Relaxed crystal structures

Sb3Se4 (C2/m), relaxed in optB86b-vdW:
{"group": "C2/m", "cell": {"a": 7.576, "b": 3.982, "c": 13.823, "beta": 110.88}, "sites": [["Sb", "2a", 0, 0, 0], ["Sb", "4i", 0.5457, 0, 0.277], ["Se", "4i", 0.2778, 0, 0.3886], ["Se", "4i", 0.244, 0, 0.8721]]}

GeSb4Se4 (P-3m1), relaxed in optB86b-vdW:
{"group": "P-3m1", "cell": {"a": 4.114, "c": 16.587}, "sites": [["Ge", "1a", 0, 0, 0], ["Sb", "2d", "1/3", "2/3", 0.2058], ["Sb", "2d", "1/3", "2/3", 0.549], ["Se", "2c", 0, 0, 0.2988], ["Se", "2d", "1/3", "2/3", 0.906]]}

Sb4As2Se3 (C2/m), relaxed in optB86b-vdW:
{"group": "C2/m", "cell": {"a": 13.856, "b": 4.013, "c": 10.321, "beta": 120.55}, "sites": [["Sb", "4i", 0.1806, 0, 0.3221], ["Sb", "4i", 0.3966, 0, 0.1087], ["As", "4i", 0.4073, 0, 0.589], ["Se", "2a", 0, 0, 0], ["Se", "4i", 0.1951, 0, 0.8018]]}

Sb4As2Se3 (P-3m1), relaxed in optB86b-vdW:
{"group": "P-3m1", "cell": {"a": 4.059, "c": 16.864}, "sites": [["Se", "1a", 0, 0, 0], ["Sb", "2d", "1/3", "2/3", 0.1107], ["Se", "2d", "1/3", "2/3", 0.7959], ["Sb", "2c", 0, 0, 0.3529], ["As", "2d", "1/3", "2/3", 0.4372]]}

CuSbSe (Pmn21), relaxed in optB86b-vdW:
{"group": "Pmn2_1", "cell": {"a": 3.84, "b": 5.245, "c": 6.365}, "sites": [["Cu", "2a", 0, 0.2183, 0], ["Sb", "2a", 0, 0.4613, 0.3712], ["Se", "2a", 0, 0.0535, 0.6255]]}

CuSbSe (Pnma), relaxed in optB86b-vdW:
{"group": "Pnma", "cell": {"a": 12.271, "b": 4.138, "c": 5.901}, "sites": [["Cu", "4c", 0.1826, 0.25, 0.0574], ["Sb", "4c", 0.0199, 0.25, 0.3359], ["Se", "4c", 0.1777, 0.75, 0.8462]]}

SbSe (P-3m1), relaxed in optB86b-vdW:
{"group": "P-3m1", "cell": {"a": 4.106, "c": 22.866}, "sites": [["Sb", "2c", 0, 0, 0.1232], ["Sb", "2d", "1/3", "2/3", 0.285], ["Sb", "2d", "1/3", "2/3", 0.5358], ["Se", "2c", 0, 0, 0.3533], ["Se", "2d", "1/3", "2/3", 0.056], ["Se", "2d", "1/3", "2/3", 0.7953]]}
